Relaxed structures: P63/mmc Sr(10-10) on P63/mcm Ti5Si3(0001)

3 cells of Sr(10-10) on 2 of Ti5Si3(0001), with [0001] along [11-20]; the film is strained by +4.8% and +0.5% in the plane and −1.1% along its normal. The learned potential PET-MAD placed the film on the substrate, for up to three pairs of terminations. DFT then relaxed up to 6 Å on each side of the interface, with the rest of the substrate held and the rest of the film rigid, and the same atoms of each slab alone.

The interface (Si30Sr24Ti50), relaxed in r2SCAN+rVV10:
104
Lattice="7.44 0 0 0 12.8864 0 0 0 38.4" pbc="T T F"
Ti 3.717 2.154 6.554
Ti 7.436 4.294 6.553
Ti 7.437 8.597 6.554
Ti 3.716 10.737 6.553
Si 2.938 0.001 7.728
Si 5.97 2.546 7.734
Si 2.251 3.902 7.73
Si 6.658 6.444 7.728
Si 2.25 8.989 7.734
Si 5.971 10.345 7.73
Ti 5.593 0.002 7.973
Ti 0.925 1.598 7.972
Ti 4.643 4.849 7.972
Ti 1.873 6.446 7.973
Ti 4.645 8.041 7.972
Ti 0.922 11.292 7.972
Ti 3.72 2.147 9.051
Ti -0.001 4.296 9.05
Ti 0 8.59 9.051
Ti 3.719 10.739 9.05
Si 4.521 -0.001 10.393
Ti 6.512 1.607 10.352
Si 1.461 2.529 10.392
Si 5.181 3.912 10.393
Ti 2.793 4.834 10.353
Si 0.801 6.442 10.393
Ti 5.579 6.441 10.352
Ti 2.792 8.05 10.352
Si 5.181 8.973 10.392
Si 1.461 10.355 10.393
Ti 6.513 11.277 10.353
Ti 1.859 12.885 10.352
Ti 3.72 2.148 11.629
Ti 7.439 4.295 11.629
Ti 0 8.591 11.629
Ti 3.719 10.738 11.629
Si 2.918 0 12.907
Ti 5.58 0 12.907
Ti 0.93 1.611 12.907
Si 5.981 2.527 12.907
Si 2.261 3.916 12.907
Ti 4.65 4.832 12.907
Ti 1.86 6.443 12.907
Si 6.638 6.443 12.907
Ti 4.65 8.054 12.907
Si 2.261 8.97 12.907
Si 5.981 10.36 12.907
Ti 0.93 11.275 12.907
Ti 3.72 2.148 14.188
Ti 0.004 4.297 14.189
Ti 0.004 8.59 14.189
Ti 3.72 10.738 14.188
Si 4.505 0 15.444
Si 5.19 3.898 15.444
Si 0.79 6.443 15.443
Si 5.19 8.989 15.444
Ti 1.869 0 15.472
Ti 6.508 1.612 15.469
Si 1.467 2.546 15.459
Ti 2.79 4.832 15.471
Ti 5.596 6.443 15.476
Ti 2.79 8.055 15.471
Si 1.467 10.341 15.459
Ti 6.508 11.275 15.469
Ti 3.715 2.146 16.85
Ti 7.435 4.31 16.858
Ti 7.435 8.577 16.858
Ti 3.715 10.741 16.85
Ti 5.625 0 17.801
Ti 0.914 1.578 17.826
Ti 4.629 4.851 17.8
Ti 1.873 6.444 17.82
Ti 4.629 8.037 17.8
Ti 0.913 11.309 17.826
Si 2.917 0 18.072
Si 5.989 2.52 18.073
Si 2.257 3.923 18.078
Si 6.61 6.444 18.109
Si 2.257 8.964 18.078
Si 5.989 10.367 18.073
Sr 3.732 2.153 20.293
Sr 3.733 10.735 20.293
Sr 7.407 4.278 20.379
Sr 7.407 8.609 20.379
Sr 3.831 6.444 20.587
Sr 7.292 0.001 20.722
Sr 2.647 0.003 23.67
Sr 2.557 4.275 23.691
Sr 2.558 8.618 23.691
Sr 6.284 2.151 24.643
Sr 6.284 6.446 24.643
Sr 6.284 10.742 24.643
Sr 2.564 2.151 27.084
Sr 2.564 6.446 27.084
Sr 2.564 10.742 27.084
Sr 6.29 0.005 28.302
Sr 6.29 4.301 28.302
Sr 6.29 8.596 28.302
Sr 2.567 4.292 30.757
Sr 2.567 8.587 30.757
Sr 2.567 12.883 30.757
Sr 6.286 2.144 31.887
Sr 6.286 6.439 31.887
Sr 6.286 10.735 31.887

The strained slab of P63/mmc Sr(10-10) alone (Sr24), relaxed in r2SCAN+rVV10:
24
Lattice="7.44 0 0 0 12.8864 0 0 0 25.6" pbc="T T F"
Sr 2.547 2.153 6.79
Sr 2.545 6.447 6.79
Sr 2.546 10.741 6.793
Sr 6.273 0.005 7.895
Sr 6.267 4.3 7.895
Sr 6.268 8.597 7.895
Sr 2.56 0.01 10.359
Sr 2.549 4.306 10.358
Sr 2.551 8.602 10.358
Sr 6.27 2.16 11.566
Sr 6.27 6.456 11.566
Sr 6.27 10.751 11.566
Sr 2.55 2.16 14.007
Sr 2.55 6.456 14.007
Sr 2.55 10.751 14.007
Sr 6.276 0.014 15.226
Sr 6.276 4.31 15.226
Sr 6.276 8.605 15.226
Sr 2.553 0.006 17.681
Sr 2.553 4.301 17.681
Sr 2.553 8.597 17.681
Sr 6.272 2.153 18.81
Sr 6.272 6.449 18.81
Sr 6.272 10.744 18.81

The interface (Si30Sr24Ti50), relaxed in r2SCAN+rVV10:
104
Lattice="7.44 0 0 0 12.8864 0 0 0 38.4" pbc="T T F"
Si 2.897 0.001 6.863
Si 5.994 2.507 6.865
Si 2.274 3.939 6.865
Si 6.617 6.444 6.863
Si 2.273 8.951 6.865
Si 5.994 10.382 6.865
Ti 5.627 0.003 6.964
Ti 0.911 1.574 6.96
Ti 4.629 4.874 6.963
Ti 1.907 6.446 6.964
Ti 4.631 8.018 6.96
Ti 0.909 11.318 6.963
Ti 3.72 2.148 7.929
Ti 7.439 4.296 7.929
Ti 0 8.591 7.929
Ti 3.719 10.739 7.929
Si 4.505 0 9.348
Si 1.468 2.542 9.346
Si 5.188 3.9 9.347
Si 0.785 6.443 9.348
Si 5.188 8.985 9.346
Si 1.468 10.343 9.347
Ti 6.518 1.597 9.385
Ti 2.799 4.844 9.386
Ti 5.565 6.442 9.382
Ti 2.797 8.041 9.385
Ti 6.519 11.288 9.386
Ti 1.845 12.885 9.382
Ti 3.72 2.148 10.617
Ti 0 4.295 10.617
Ti 0 8.591 10.617
Ti 3.72 10.738 10.617
Si 2.918 0 11.898
Ti 5.58 0 11.898
Ti 0.93 1.611 11.898
Si 5.981 2.527 11.898
Si 2.261 3.916 11.898
Ti 4.65 4.832 11.898
Ti 1.86 6.443 11.898
Si 6.638 6.443 11.898
Ti 4.65 8.054 11.898
Si 2.261 8.97 11.898
Si 5.981 10.36 11.898
Ti 0.93 11.275 11.898
Ti 3.72 2.148 13.177
Ti 0.001 4.297 13.173
Ti 0.001 8.59 13.173
Ti 3.72 10.739 13.177
Si 4.52 0 14.433
Ti 6.514 1.599 14.449
Si 1.46 2.532 14.445
Si 0.806 6.444 14.439
Si 1.46 10.355 14.445
Ti 6.514 11.289 14.448
Ti 1.857 0 14.459
Si 5.184 3.91 14.454
Ti 2.797 4.845 14.453
Ti 5.582 6.444 14.452
Ti 2.797 8.042 14.453
Si 5.184 8.977 14.454
Ti 0.009 4.303 15.746
Ti 0.009 8.584 15.745
Ti 3.713 2.141 15.752
Ti 3.712 10.746 15.752
Ti 5.588 0.001 16.913
Ti 0.913 1.587 16.931
Ti 4.639 4.858 16.93
Ti 1.868 6.444 16.927
Ti 4.639 8.029 16.931
Ti 0.913 11.3 16.93
Si 5.974 2.549 17.007
Si 2.253 3.902 17.043
Si 6.646 6.444 17.029
Si 2.253 8.985 17.043
Si 5.974 10.339 17.006
Si 2.916 0.001 17.052
Ti 3.723 2.147 18.201
Ti 7.438 4.298 18.221
Ti 7.438 8.592 18.221
Ti 3.723 10.74 18.201
Sr 5.909 6.448 20.134
Sr 6.309 1.969 20.159
Sr 6.31 10.927 20.157
Sr 2.581 4.403 20.347
Sr 2.578 8.49 20.349
Sr 2.446 0.002 20.388
Sr 7.109 4.315 23.34
Sr 7.108 8.594 23.34
Sr 7.12 0.011 23.595
Sr 3.416 2.159 24.411
Sr 3.416 6.454 24.411
Sr 3.416 10.75 24.411
Sr 7.136 2.159 26.852
Sr 7.136 6.454 26.852
Sr 7.136 10.75 26.852
Sr 3.423 0.013 28.071
Sr 3.423 4.308 28.071
Sr 3.423 8.604 28.071
Sr 7.139 0.004 30.526
Sr 7.139 4.3 30.526
Sr 7.139 8.595 30.526
Sr 3.418 2.152 31.656
Sr 3.418 6.447 31.656
Sr 3.418 10.742 31.656

The interface (Si30Sr24Ti50), relaxed in r2SCAN+rVV10:
104
Lattice="7.44 0 0 0 12.8864 0 0 0 40.32" pbc="T T F"
Ti 3.716 2.153 7.275
Ti 7.436 8.596 7.275
Si 2.938 0.02 8.428
Si 5.954 2.535 8.429
Si 2.268 3.892 8.433
Si 6.658 6.463 8.428
Si 2.234 8.978 8.429
Si 5.988 10.336 8.433
Ti 5.614 0.019 8.661
Ti 0.928 1.572 8.661
Ti 4.617 4.86 8.662
Ti 1.894 6.462 8.661
Ti 4.648 8.015 8.661
Ti 0.898 11.303 8.662
Ti 7.437 4.296 9.606
Ti 3.717 10.739 9.606
Ti 3.721 2.148 9.758
Ti 0.001 8.591 9.758
Ti 1.859 0.005 11.023
Ti 6.507 1.605 11.022
Si 1.445 2.544 11.047
Si 5.2 3.919 11.048
Ti 2.797 4.831 11.023
Si 0.795 6.422 11.048
Ti 5.579 6.448 11.023
Ti 2.787 8.048 11.022
Si 5.165 8.988 11.047
Si 1.48 10.362 11.048
Ti 6.517 11.274 11.023
Si 4.515 12.866 11.048
Ti 3.719 2.148 12.296
Ti 7.439 4.295 12.299
Ti -0.001 8.591 12.296
Ti 3.719 10.738 12.299
Si 2.918 0 13.572
Ti 5.58 0 13.572
Ti 0.93 1.611 13.572
Si 5.981 2.527 13.572
Si 2.261 3.916 13.572
Ti 4.65 4.832 13.572
Ti 1.86 6.443 13.572
Si 6.638 6.443 13.572
Ti 4.65 8.054 13.572
Si 2.261 8.97 13.572
Si 5.981 10.36 13.572
Ti 0.93 11.275 13.572
Ti 3.72 2.151 14.861
Ti 7.436 4.304 14.859
Ti 0.001 8.58 14.856
Ti 3.729 10.732 14.853
Ti 1.866 -0.001 16.135
Ti 6.508 1.589 16.094
Si 1.441 2.536 16.098
Ti 5.581 6.447 16.102
Si 1.484 10.362 16.092
Ti 6.529 11.296 16.085
Si 4.509 12.866 16.105
Si 5.207 3.904 16.166
Ti 2.794 4.826 16.165
Si 0.799 6.421 16.152
Ti 2.796 8.046 16.152
Si 5.18 9.003 16.161
Ti 3.674 2.137 17.413
Ti 0.051 8.6 17.391
Ti 0.046 4.289 17.564
Ti 3.679 10.738 17.553
Ti 5.629 0.036 18.509
Ti 0.941 1.544 18.541
Si 5.971 10.315 18.526
Ti 0.874 11.292 18.548
Si 5.941 2.566 18.569
Ti 4.602 4.846 18.581
Ti 1.886 6.467 18.61
Si 6.673 6.468 18.593
Ti 4.653 8.006 18.597
Si 2.965 12.866 18.742
Si 2.24 3.871 18.817
Si 2.247 9.003 18.776
Ti 3.769 2.106 19.917
Ti 7.376 8.641 19.901
Sr 5.69 11.141 21.388
Sr 6.693 2.25 21.471
Sr 6.043 6.162 21.507
Sr 2.105 12.601 21.804
Sr 2.668 8.421 21.865
Sr 2.569 4.426 21.959
Sr 6.489 8.678 24.521
Sr 6.354 0.057 24.902
Sr 6.411 4.338 24.93
Sr 2.713 2.179 25.85
Sr 2.713 6.475 25.85
Sr 2.713 10.771 25.85
Sr 6.433 2.179 28.291
Sr 6.433 6.475 28.291
Sr 6.433 10.771 28.291
Sr 2.72 0.034 29.509
Sr 2.72 4.329 29.509
Sr 2.72 8.625 29.509
Sr 6.436 0.025 31.965
Sr 6.436 4.32 31.965
Sr 6.436 8.616 31.965
Sr 2.715 2.173 33.094
Sr 2.715 6.468 33.094
Sr 2.715 10.763 33.094
